Relaxed structures from a DFT study of interstitial H in amorphous In-Ga-Zn oxide (In:Ga:Zn = 5:1:3)

They can include metastable forms and reference structures, such as a clean host or a free molecule. Learned potentials proposed many of the starting structures, and made any amorphous part.

A periodic cell (Ga8HIn40O96Zn24, charge -1), relaxed in r2SCAN:
169
Lattice="13.0195 0 0 0 13.0195 0 0 0 13.0195" pbc="T T T"
O 5.677 0.311 0.055
In 12.87 6.377 0.136
O 10.783 10.486 0.118
O 0.487 8.473 0.22
In 2.99 9.145 0.218
In 1.273 1.087 0.279
O 9.511 2.377 0.523
O 12.185 0.562 0.621
O 11.056 7.179 0.64
In 8.924 7.313 0.57
O 6.931 7.935 0.594
In 3.885 12.26 0.627
In 11.605 2.773 0.694
In 7.849 3.725 0.74
O 4.016 5.101 0.74
Ga 6.265 9.669 0.763
O 2.302 10.964 0.895
In 2.077 4.237 0.998
In 5.136 6.922 1.119
O 5.886 2.978 1.169
O 0.587 2.779 1.429
In 11.782 9.091 1.411
Zn 9.096 0.679 1.503
Zn 9.301 10.783 1.554
O 4.788 8.956 1.789
O 7.319 10.908 1.782
O 2.4 0.68 2.036
Zn 5.778 1.109 1.994
O 0.639 5.786 2.011
O 9.618 8.941 2.062
Zn 12.088 12.68 2.354
O 11.014 3.788 2.461
O 2.174 8.611 2.519
Zn 1.565 10.564 2.603
O 12.652 10.815 2.587
O 10.112 12.355 2.554
O 4.821 12.476 2.642
O 7.595 0.679 2.722
In 4.736 4.032 2.656
O 8.824 6.255 2.687
O 7.892 3.88 2.799
O 5.582 5.902 2.834
O 2.703 3.614 2.904
Ga 1.576 2.026 3.253
Zn 0.924 7.429 3.271
Ga 9.595 4.5 3.398
O 12.05 8.301 3.441
O 0.081 0.812 3.545
In 12.55 4.788 3.487
O 5.396 2.233 3.616
In 6.511 11.627 3.565
Zn 7.223 5.824 3.703
In 10.041 7.653 3.677
In 3.858 9.108 3.671
Zn 3.197 12.756 3.777
In 7.51 2.211 4.11
O 2.649 10.934 4.199
O 10.819 5.694 4.34
O 0.597 3.299 4.427
Zn 9.569 12.244 4.393
O 5.574 10.046 4.479
In 12.33 10.185 4.592
O 2.745 1.355 4.823
O 0.852 6.209 4.804
O 9.148 3.366 4.915
O 4.173 4.401 5.02
In 2.145 4.564 5.043
O 4.227 7.612 5.143
O 7.749 12.359 5.126
Ga 12.764 0.636 5.295
O 10.394 10.662 5.275
O 10.842 0.605 5.522
In 4.592 2.364 5.534
O 9.127 7.883 5.527
O 0.838 9.174 5.512
O 6.914 5.607 5.594
O 0.043 11.893 5.799
Zn 4.946 5.959 5.936
O 6.67 2.414 5.992
Zn 10.331 2.381 6.092
Zn 10.75 5.779 6.261
Zn 0.532 7.479 6.327
In 5.268 9.018 6.281
In 1.887 10.717 6.435
O 0.382 1.629 6.733
In 7.777 4.001 6.737
O 11.435 3.956 6.668
Zn 7.925 6.928 6.778
O 3.228 12.293 6.786
In 10.188 8.905 6.94
Ga 7.326 12.082 6.912
In 10.942 12.033 6.98
O 1.498 4.394 7.068
O 11.656 7.267 7.131
In 2.31 1.001 7.256
Ga 0.02 3.369 7.31
O 6.259 10.626 7.268
O 9.158 5.454 7.401
O 3.549 9.632 7.352
O 3.844 2.356 7.454
O 6.37 7.755 7.509
O 11.601 10.135 7.623
O 9.216 2.547 7.692
O 6.341 0.314 7.828
O 4.401 5.508 7.826
O 8.958 11.898 7.808
Zn 4.505 11.382 7.918
O 1.276 7.583 8.138
Zn 7.628 1.674 8.38
O 8.884 8.558 8.543
In 2.158 5.63 8.633
O 11.957 12.753 8.608
O 6.806 3.53 8.68
In 10.359 4.103 8.707
Zn 6.99 9.369 8.726
O 1.429 10.671 8.718
In 4.691 3.633 8.91
O 12.293 3.129 9.027
In 12.336 7.229 9.183
In 2.78 8.87 9.204
O 1.714 0.734 9.321
In 5.378 6.834 9.279
In 12.376 10.832 9.375
Zn 5.701 0.235 9.685
O 0.326 5.556 9.729
O 5.125 8.903 9.651
Ga 8.657 11.851 9.689
In 12.585 1.228 9.838
O 7.432 6.398 9.773
O 4.339 11.829 9.819
O 2.808 4.009 9.948
O 10.499 6.125 9.874
O 3.258 6.903 9.904
Ga 9.007 7.306 9.904
O 7.18 10.838 10.012
O 7.908 0.543 10.06
O 4.763 1.861 10.314
O 12.101 8.925 10.423
O 10.23 11.235 10.449
In 2.225 11.821 10.393
O 9.371 3.652 10.496
In 7.365 4.503 10.571
In 2.626 2.044 10.734
O 5.279 4.999 10.679
Zn 5.394 10.406 10.839
Zn 0.252 4.143 11
O 2.343 9.747 11.145
O 10.969 1.134 11.153
O 0.049 11.598 11.258
Zn 10.324 9.524 11.4
In 9 1.691 11.464
O 0.603 2.222 11.462
Zn 10.207 5.096 11.646
In 3.462 5.64 11.632
O 9.166 8.08 11.562
Zn 0.45 9.651 11.736
O 7.2 2.846 11.879
O 2.661 0.089 12.021
In 11.137 12.338 12.165
In 5.186 2.307 12.346
O 1.458 5.303 12.302
O 11.838 4.485 12.434
O 3.934 7.491 12.547
H 7.364 10.431 12.457
O 3.123 2.683 12.723
O 8.512 5.372 12.655
O 4.88 10.505 12.71
Zn 7.179 12.05 12.809
O 8.939 12.855 12.755

A periodic cell (Ga8HIn40O96Zn24, charge -1), relaxed in HSE06:
169
Lattice="13.0195 0 0 0 13.0195 0 0 0 13.0195" pbc="T T T"
O 5.652 0.326 0.072
O 10.781 10.488 0.122
In 12.856 6.378 0.167
O 0.427 8.463 0.23
In 3.096 9.189 0.161
In 1.253 1.09 0.269
O 9.525 2.386 0.513
O 12.18 0.563 0.618
In 8.93 7.304 0.57
O 6.947 7.934 0.612
In 3.869 12.294 0.647
In 11.604 2.789 0.71
In 7.855 3.72 0.723
O 4.003 5.12 0.725
O 11.04 7.16 0.677
Ga 6.292 9.672 0.766
O 2.35 10.936 0.898
In 2.074 4.232 0.982
O 5.894 2.994 1.145
In 5.148 6.928 1.115
O 0.586 2.78 1.396
In 11.761 9.088 1.416
Zn 9.108 0.69 1.517
Zn 9.307 10.789 1.569
O 4.807 8.955 1.781
O 7.317 10.918 1.8
O 2.396 0.664 2.004
Zn 5.791 1.121 2.004
O 0.627 5.772 2.02
O 9.621 8.944 2.074
Zn 12.102 12.684 2.358
O 11.022 3.786 2.473
O 2.192 8.583 2.539
In 4.722 4.04 2.609
Zn 1.569 10.508 2.583
O 12.662 10.813 2.592
O 10.119 12.363 2.567
O 7.607 0.719 2.737
O 8.83 6.266 2.72
O 4.833 12.489 2.657
O 7.909 3.899 2.77
O 5.577 5.891 2.811
O 2.712 3.597 2.864
Ga 1.608 2.019 3.254
Zn 0.915 7.42 3.27
Ga 9.603 4.518 3.393
O 12.046 8.316 3.442
In 12.552 4.783 3.493
O 0.102 0.819 3.556
O 5.394 2.284 3.595
In 6.495 11.609 3.577
Zn 7.208 5.826 3.697
In 10.052 7.657 3.68
In 3.866 9.092 3.664
Zn 3.195 12.732 3.781
In 7.495 2.267 4.085
O 2.649 10.912 4.192
O 10.836 5.697 4.337
O 0.622 3.311 4.406
Zn 9.572 12.238 4.407
O 5.564 10.032 4.481
In 12.331 10.199 4.587
O 2.772 1.354 4.793
O 0.851 6.212 4.815
O 9.138 3.382 4.9
O 4.13 4.415 5.024
In 2.123 4.576 5.071
O 4.237 7.619 5.142
O 7.741 12.306 5.121
Ga 12.776 0.633 5.303
O 10.418 10.672 5.289
O 10.859 0.609 5.545
In 4.579 2.393 5.506
O 9.164 7.884 5.536
O 0.804 9.193 5.545
O 6.91 5.604 5.593
O 0.048 11.894 5.801
Zn 4.94 5.958 5.938
O 6.652 2.44 5.957
Zn 10.318 2.393 6.076
Zn 10.746 5.777 6.262
Zn 0.529 7.485 6.342
In 5.254 9.017 6.285
In 1.879 10.718 6.432
O 0.419 1.641 6.72
In 7.763 3.998 6.733
O 11.436 3.953 6.669
Zn 7.925 6.932 6.763
O 3.196 12.293 6.796
Ga 7.325 12.07 6.912
In 10.204 8.889 6.965
In 10.945 12.034 6.993
O 1.478 4.406 7.084
O 11.657 7.26 7.156
In 2.321 1.006 7.284
Ga 0.012 3.364 7.321
O 3.534 9.626 7.349
O 6.242 10.626 7.264
O 3.848 2.358 7.432
O 9.147 5.439 7.394
O 6.359 7.752 7.497
O 9.201 2.559 7.675
O 11.567 10.148 7.655
O 6.36 0.316 7.822
O 4.397 5.509 7.836
O 8.958 11.909 7.808
Zn 4.482 11.366 7.914
O 1.277 7.57 8.156
Zn 7.641 1.672 8.396
O 8.877 8.525 8.536
O 11.977 12.747 8.612
O 6.787 3.525 8.669
In 10.342 4.093 8.697
In 2.149 5.625 8.653
Zn 6.987 9.362 8.716
O 1.435 10.666 8.736
In 4.676 3.635 8.901
O 12.26 3.109 9.014
In 12.335 7.212 9.195
In 2.774 8.861 9.199
O 1.719 0.738 9.333
In 5.374 6.828 9.275
In 12.388 10.829 9.381
O 5.117 8.889 9.645
Zn 5.666 0.248 9.65
O 0.318 5.543 9.728
Ga 8.659 11.855 9.688
In 12.576 1.23 9.84
O 7.42 6.388 9.791
O 4.328 11.827 9.812
O 2.807 3.999 9.94
O 10.491 6.11 9.863
O 3.256 6.899 9.906
Ga 9.001 7.287 9.908
O 7.189 10.832 9.999
O 7.93 0.547 10.063
O 4.754 1.867 10.314
O 12.113 8.914 10.409
In 2.22 11.82 10.4
O 9.356 3.645 10.483
In 7.347 4.485 10.549
O 10.224 11.237 10.456
In 2.623 2.048 10.74
O 5.269 4.997 10.67
Zn 5.406 10.407 10.82
Zn 0.256 4.155 11.028
O 10.964 1.106 11.143
O 2.353 9.743 11.139
O 0.045 11.578 11.261
O 0.604 2.222 11.448
Zn 10.33 9.523 11.397
In 9.01 1.687 11.468
Zn 10.197 5.082 11.638
In 3.464 5.652 11.635
O 9.19 8.06 11.561
Zn 0.461 9.628 11.742
O 7.203 2.845 11.869
O 2.639 0.085 12.029
In 11.137 12.329 12.166
In 5.191 2.308 12.338
O 1.458 5.325 12.315
O 11.832 4.491 12.445
O 3.968 7.494 12.54
H 7.381 10.436 12.471
O 3.138 2.691 12.704
O 8.52 5.367 12.67
O 4.911 10.525 12.708
Zn 7.172 12.075 12.843
O 8.934 12.869 12.77

A periodic cell (Ga8HIn40O96Zn24, charge -1), relaxed in r2SCAN:
169
Lattice="13.0195 0 0 0 13.0195 0 0 0 13.0195" pbc="T T T"
O 5.593 0.43 0.031
In 12.883 6.335 0.129
O 10.813 10.456 0.109
O 0.522 8.448 0.202
In 1.228 1.093 0.265
In 2.767 9.043 0.258
O 9.53 2.344 0.545
O 12.168 0.544 0.625
In 8.979 7.239 0.598
O 11.098 7.183 0.602
In 3.818 12.285 0.575
In 11.595 2.766 0.717
In 7.865 3.697 0.744
O 3.964 5.15 0.794
O 7.002 7.782 0.899
O 2.241 10.936 0.893
In 2.066 4.213 0.993
Ga 6.482 9.546 0.976
O 5.867 3.075 1.132
In 5.077 6.95 1.145
O 0.57 2.77 1.436
In 11.811 9.071 1.419
Zn 9.087 0.644 1.493
O 4.77 9.105 1.632
Zn 9.388 10.78 1.581
Zn 5.725 1.165 1.912
O 7.46 10.861 1.882
O 2.397 0.658 1.996
O 0.644 5.777 2.016
O 9.678 8.915 2.07
Zn 12.102 12.671 2.359
O 11.015 3.799 2.471
O 2.21 8.58 2.49
Zn 1.561 10.593 2.623
O 12.646 10.796 2.604
O 10.133 12.376 2.565
O 4.82 12.474 2.593
O 7.55 0.692 2.667
In 4.721 4.061 2.655
O 8.874 6.235 2.71
O 7.88 3.894 2.799
O 2.693 3.592 2.903
O 5.511 5.958 2.888
Ga 1.589 2.009 3.247
Zn 0.956 7.416 3.286
Ga 9.597 4.496 3.418
O 12.089 8.276 3.443
O 0.11 0.791 3.541
In 12.554 4.786 3.499
In 6.533 11.71 3.534
O 5.378 2.238 3.575
Zn 7.211 5.835 3.626
In 3.903 9.154 3.597
In 10.072 7.65 3.702
Zn 3.222 12.747 3.742
In 7.49 2.203 4.084
O 2.674 10.919 4.188
O 0.59 3.282 4.433
O 10.832 5.689 4.367
O 5.634 10.049 4.383
Zn 9.577 12.253 4.396
In 12.325 10.163 4.611
O 2.747 1.328 4.795
O 0.864 6.206 4.816
O 9.139 3.348 4.904
O 4.158 4.404 5.013
In 2.134 4.545 5.054
O 4.249 7.644 5.086
O 7.757 12.442 5.109
Ga 12.787 0.633 5.291
O 10.394 10.665 5.258
O 10.867 0.613 5.507
In 4.576 2.357 5.502
O 6.916 5.606 5.541
O 9.141 7.909 5.537
O 0.847 9.156 5.516
O 0.055 11.883 5.796
Zn 4.95 5.971 5.875
O 6.643 2.435 5.958
Zn 10.327 2.373 6.077
In 5.278 9.06 6.207
Zn 10.75 5.779 6.281
Zn 0.54 7.468 6.351
In 1.891 10.695 6.445
O 0.4 1.622 6.731
In 7.76 4.001 6.714
O 11.43 3.951 6.665
Zn 7.906 6.92 6.694
O 3.234 12.267 6.778
Ga 7.323 12.132 6.894
In 10.152 8.898 7.004
In 10.955 12.03 6.95
O 1.473 4.418 7.072
O 11.651 7.267 7.152
O 6.238 10.668 7.182
In 2.32 0.971 7.271
Ga 0.016 3.358 7.305
O 3.557 9.593 7.342
O 3.812 2.372 7.412
O 9.13 5.468 7.393
O 6.4 7.814 7.447
O 11.603 10.123 7.598
O 9.2 2.56 7.663
O 6.345 0.353 7.819
O 4.481 5.476 7.822
O 8.974 11.896 7.752
Zn 4.494 11.348 7.933
O 1.292 7.554 8.169
Zn 7.624 1.698 8.399
O 8.839 8.593 8.618
O 11.929 12.743 8.605
O 6.809 3.551 8.681
In 10.344 4.09 8.687
In 2.154 5.601 8.664
Zn 6.966 9.472 8.702
O 1.42 10.644 8.712
In 4.697 3.562 8.918
O 12.283 3.123 9.016
In 5.393 6.906 9.142
In 12.306 7.209 9.198
In 2.788 8.851 9.208
O 1.697 0.701 9.309
In 12.36 10.822 9.358
O 5.141 8.937 9.644
Ga 8.687 11.894 9.638
Zn 5.75 0.103 9.69
In 12.593 1.219 9.82
O 0.314 5.558 9.761
O 7.078 11.074 9.82
O 4.304 11.755 9.823
O 2.804 3.969 9.908
O 10.44 6.136 9.87
O 7.319 6.384 9.858
O 3.353 6.847 9.896
Ga 8.925 7.295 9.94
O 8.002 0.591 10.023
O 4.759 1.764 10.271
O 12.04 8.909 10.408
O 10.206 11.212 10.439
In 2.221 11.774 10.408
O 9.385 3.643 10.48
In 7.365 4.456 10.597
In 2.633 1.996 10.729
Zn 5.422 10.379 10.936
Zn 0.263 4.119 11.001
O 5.256 4.583 10.982
O 2.278 9.671 11.135
O 10.999 1.106 11.158
O 0.027 11.566 11.243
O 0.6 2.222 11.44
Zn 10.26 9.509 11.399
In 9.046 1.676 11.473
Zn 10.226 5.073 11.621
O 9.108 8.061 11.601
In 3.501 5.612 11.654
Zn 0.378 9.62 11.698
O 7.276 2.784 11.9
O 2.564 0.105 11.993
In 5.182 2.511 12.247
In 11.138 12.31 12.159
O 1.478 5.299 12.29
O 11.844 4.467 12.439
O 6.684 10.373 12.402
H 4.343 10.911 12.395
O 3.918 7.519 12.544
O 3.099 2.714 12.704
O 8.549 5.334 12.654
O 8.921 12.809 12.75
Zn 7.093 12.186 12.779

A periodic cell (Ga8HIn40O96Zn24, charge -1), relaxed in HSE06:
169
Lattice="13.0195 0 0 0 13.0195 0 0 0 13.0195" pbc="T T T"
O 5.568 0.464 0.042
In 12.883 6.341 0.15
O 10.812 10.458 0.112
O 0.518 8.45 0.213
In 1.202 1.086 0.263
In 2.778 9.058 0.264
O 9.536 2.354 0.535
O 12.155 0.546 0.621
In 8.986 7.242 0.589
O 11.101 7.196 0.597
In 3.8 12.305 0.582
In 11.591 2.781 0.727
In 7.871 3.701 0.726
O 3.954 5.172 0.785
O 7.011 7.794 0.87
O 2.246 10.929 0.905
In 2.066 4.203 0.976
Ga 6.479 9.555 0.976
O 5.877 3.104 1.113
In 5.09 6.961 1.14
O 0.565 2.773 1.405
In 11.807 9.077 1.417
Zn 9.087 0.655 1.506
Zn 9.39 10.78 1.598
O 4.785 9.087 1.652
Zn 5.726 1.181 1.919
O 7.457 10.848 1.904
O 2.387 0.653 1.972
O 0.633 5.771 2.02
O 9.688 8.911 2.073
Zn 12.102 12.685 2.368
O 11.027 3.793 2.482
O 2.221 8.575 2.497
In 4.708 4.077 2.616
Zn 1.555 10.573 2.624
O 12.642 10.802 2.613
O 10.13 12.382 2.578
O 4.831 12.487 2.604
O 7.551 0.72 2.685
O 8.887 6.244 2.724
O 7.904 3.91 2.773
O 2.702 3.583 2.865
O 5.521 5.95 2.862
Ga 1.62 2.005 3.249
Zn 0.952 7.409 3.278
Ga 9.61 4.505 3.412
O 12.092 8.29 3.436
In 12.564 4.778 3.497
In 6.522 11.699 3.54
O 0.124 0.802 3.554
O 5.377 2.291 3.555
Zn 7.213 5.831 3.621
In 3.902 9.152 3.6
In 10.091 7.647 3.694
Zn 3.226 12.729 3.744
In 7.473 2.254 4.058
O 2.671 10.906 4.189
O 0.619 3.299 4.417
O 10.855 5.687 4.359
O 5.612 10.057 4.395
Zn 9.58 12.244 4.413
In 12.33 10.175 4.608
O 2.778 1.331 4.765
O 0.874 6.215 4.821
O 9.13 3.356 4.889
O 4.123 4.42 5.015
In 2.118 4.561 5.084
O 4.254 7.653 5.083
O 7.75 12.389 5.107
Ga 12.799 0.628 5.302
O 10.419 10.668 5.274
O 10.884 0.611 5.53
In 4.564 2.385 5.475
O 6.922 5.602 5.542
O 9.192 7.894 5.537
O 0.819 9.177 5.553
O 0.059 11.883 5.801
O 6.628 2.452 5.926
Zn 4.954 5.973 5.872
Zn 10.312 2.376 6.065
In 5.258 9.064 6.209
Zn 10.751 5.767 6.279
Zn 0.555 7.472 6.367
In 1.88 10.701 6.461
O 0.44 1.635 6.718
O 11.429 3.939 6.668
In 7.746 3.992 6.714
Zn 7.921 6.922 6.684
O 3.205 12.27 6.801
Ga 7.322 12.117 6.895
In 10.193 8.867 7.009
In 10.958 12.027 6.965
O 1.453 4.433 7.09
O 11.667 7.248 7.172
O 6.228 10.664 7.175
In 2.333 0.978 7.309
Ga 0.011 3.351 7.314
O 3.542 9.592 7.341
O 3.822 2.369 7.393
O 9.125 5.441 7.385
O 6.392 7.81 7.425
O 11.575 10.134 7.634
O 9.183 2.561 7.651
O 6.356 0.344 7.821
O 4.494 5.475 7.828
O 8.977 11.929 7.753
Zn 4.484 11.335 7.933
O 1.3 7.546 8.194
Zn 7.635 1.684 8.415
O 8.851 8.516 8.571
O 11.956 12.739 8.602
O 6.788 3.536 8.673
In 10.329 4.072 8.677
In 2.135 5.596 8.691
Zn 6.99 9.43 8.651
O 1.432 10.647 8.733
In 4.677 3.569 8.908
O 12.257 3.101 9.005
In 5.393 6.898 9.13
In 12.306 7.194 9.21
In 2.797 8.842 9.217
O 1.701 0.705 9.327
In 12.38 10.826 9.364
O 5.114 8.915 9.621
Ga 8.689 11.883 9.635
Zn 5.691 0.162 9.664
In 12.583 1.217 9.826
O 0.303 5.548 9.768
O 7.142 10.972 9.802
O 4.321 11.759 9.828
O 2.794 3.954 9.888
O 10.438 6.114 9.86
O 7.309 6.369 9.862
O 3.357 6.83 9.901
Ga 8.925 7.267 9.935
O 7.982 0.566 10.043
O 4.735 1.792 10.275
O 12.057 8.9 10.396
O 10.209 11.214 10.444
In 2.235 11.769 10.424
O 9.366 3.632 10.465
In 7.346 4.436 10.571
In 2.618 2.005 10.741
Zn 5.479 10.366 10.884
Zn 0.261 4.127 11.031
O 5.245 4.583 10.984
O 10.978 1.077 11.14
O 2.291 9.672 11.135
O 0.021 11.553 11.248
O 0.587 2.22 11.436
Zn 10.274 9.505 11.392
In 9.038 1.663 11.477
Zn 10.218 5.056 11.611
O 9.124 8.049 11.584
In 3.508 5.634 11.668
Zn 0.391 9.608 11.694
O 7.277 2.789 11.89
O 2.538 0.112 11.997
In 5.179 2.534 12.245
In 11.135 12.302 12.156
O 1.479 5.317 12.301
O 6.641 10.414 12.421
H 4.325 10.94 12.445
O 11.838 4.476 12.453
O 3.916 7.533 12.561
O 3.105 2.732 12.687
O 8.565 5.337 12.669
Zn 7.07 12.218 12.795
O 8.906 12.823 12.765

A periodic cell (Ga8HIn40O96Zn24, charge -1), relaxed in r2SCAN:
169
Lattice="13.0195 0 0 0 13.0195 0 0 0 13.0195" pbc="T T T"
In 12.848 6.357 0.091
O 11.08 10.427 0.061
O 0.637 8.472 0.22
In 1.432 1.12 0.323
In 4.337 12.276 0.254
O 9.508 2.255 0.433
O 11.126 7.323 0.501
In 8.974 7.365 0.537
O 12.327 0.512 0.643
In 11.646 2.695 0.565
In 7.906 3.776 0.607
O 3.846 5.35 0.715
O 6.971 7.997 0.693
In 2.707 8.952 0.702
O 5.891 3.401 0.894
O 2.699 10.995 0.882
In 2.014 4.252 0.977
In 5.149 6.997 1.099
Ga 6.274 9.65 1.158
Zn 9.118 0.55 1.337
O 0.574 2.764 1.417
In 11.923 9.155 1.429
Zn 9.283 10.847 1.408
O 4.713 8.972 1.91
H 6.767 0.734 2.005
O 0.554 5.734 1.976
O 9.689 9.02 1.98
O 7.33 10.822 2.064
O 2.363 0.616 2.225
O 10.988 3.744 2.341
Zn 4.442 0.771 2.419
Zn 12.06 12.71 2.387
O 7.577 0.698 2.547
In 4.692 4.149 2.478
O 12.922 10.926 2.535
Zn 1.847 11.576 2.512
O 8.854 6.313 2.606
O 2.24 8.286 2.611
O 10.127 12.38 2.571
O 7.899 3.94 2.668
O 5.546 5.991 2.819
O 2.683 3.605 2.879
Ga 9.601 4.487 3.315
Zn 0.82 7.316 3.282
Ga 1.584 1.997 3.373
O 5.274 2.359 3.35
In 12.521 4.661 3.44
O 12.077 8.342 3.404
O 0.07 0.805 3.596
Zn 7.235 5.841 3.587
In 10.041 7.719 3.625
In 3.701 9.059 3.837
In 6.519 11.543 3.829
In 7.364 2.297 3.892
O 5.075 12.945 4.094
O 10.814 5.688 4.237
O 2.564 10.903 4.223
Zn 9.665 12.161 4.418
O 0.604 3.277 4.468
In 12.54 10.227 4.479
O 5.496 9.934 4.573
O 9.125 3.283 4.764
O 0.762 6.13 4.814
Zn 3.398 12.517 4.836
O 2.682 1.407 4.959
O 4.176 4.431 5.01
In 2.16 4.584 5.054
O 10.578 10.593 5.233
O 7.899 12.252 5.228
Ga 12.785 0.648 5.346
O 4.077 7.605 5.304
In 4.595 2.366 5.399
O 10.879 0.564 5.543
O 6.947 5.528 5.46
O 9.122 7.912 5.475
O 0.881 9.136 5.545
O 6.649 2.355 5.816
O 0.098 11.895 5.85
Zn 10.287 2.345 5.995
Zn 4.988 5.978 5.951
Zn 10.752 5.785 6.158
Zn 0.473 7.433 6.282
In 5.275 8.977 6.394
In 7.761 3.937 6.62
O 11.426 3.941 6.567
In 1.796 10.654 6.603
Zn 7.929 6.89 6.676
O 0.367 1.616 6.795
O 3.161 12.292 6.801
In 10.161 8.956 6.905
In 11.077 11.974 6.96
Ga 7.411 12.055 7.019
O 1.509 4.353 7.075
O 11.615 7.269 7.076
In 2.339 1.109 7.309
Ga 13.013 3.379 7.272
O 9.156 5.431 7.279
O 6.247 7.454 7.328
O 3.956 2.337 7.393
O 3.571 9.668 7.445
O 6.327 10.581 7.393
O 9.182 2.562 7.59
O 11.637 10.07 7.691
O 4.311 5.466 7.831
O 9.096 11.745 7.774
O 6.435 0.222 8.047
Zn 4.566 11.412 7.955
O 1.252 7.569 8.083
Zn 7.642 1.679 8.434
O 8.791 8.638 8.501
O 6.81 3.54 8.604
In 10.338 4.133 8.572
In 2.176 5.633 8.613
O 1.382 10.656 8.733
O 11.926 12.765 8.67
In 4.683 3.633 8.882
O 12.242 3.149 8.984
In 12.322 7.244 9.123
In 2.631 8.859 9.144
Zn 7.047 9.609 9.067
In 5.423 6.791 9.193
O 1.722 0.812 9.327
In 12.373 10.832 9.438
Ga 9.006 11.911 9.638
O 0.321 5.57 9.669
O 7.491 6.386 9.695
O 5.416 8.808 9.745
In 12.62 1.279 9.831
O 10.498 6.243 9.806
O 4.25 11.855 9.754
Zn 5.608 0.192 9.944
O 8.463 0.633 9.912
O 3.272 6.989 9.881
Ga 8.986 7.394 9.864
O 2.808 4.09 10
O 4.731 2.009 10.302
O 7.554 11.017 10.28
O 9.438 3.761 10.398
In 2.267 11.88 10.365
In 7.367 4.519 10.492
O 12.278 8.877 10.468
O 10.469 11.185 10.498
O 5.301 5.105 10.657
In 2.658 2.118 10.783
Zn 0.278 4.178 10.949
O 2.592 9.783 11.095
O 11.124 1.178 11.33
In 9.172 1.862 11.338
O 0.227 11.576 11.265
Zn 4.686 9.362 11.395
O 0.639 2.284 11.464
Zn 10.265 5.205 11.535
O 9.139 8.178 11.53
Zn 10.532 9.42 11.463
In 3.472 5.735 11.601
Zn 0.657 9.655 11.715
O 7.308 2.844 11.752
O 2.733 0.136 11.996
O 5.899 0.205 11.963
Zn 7.242 11.781 12.028
In 11.301 12.299 12.206
O 1.46 5.365 12.266
In 5.292 2.212 12.368
O 11.834 4.483 12.377
O 4.002 7.776 12.504
O 8.612 5.439 12.597
O 5.635 10.559 12.668
O 3.139 2.668 12.84
O 8.968 12.256 12.925
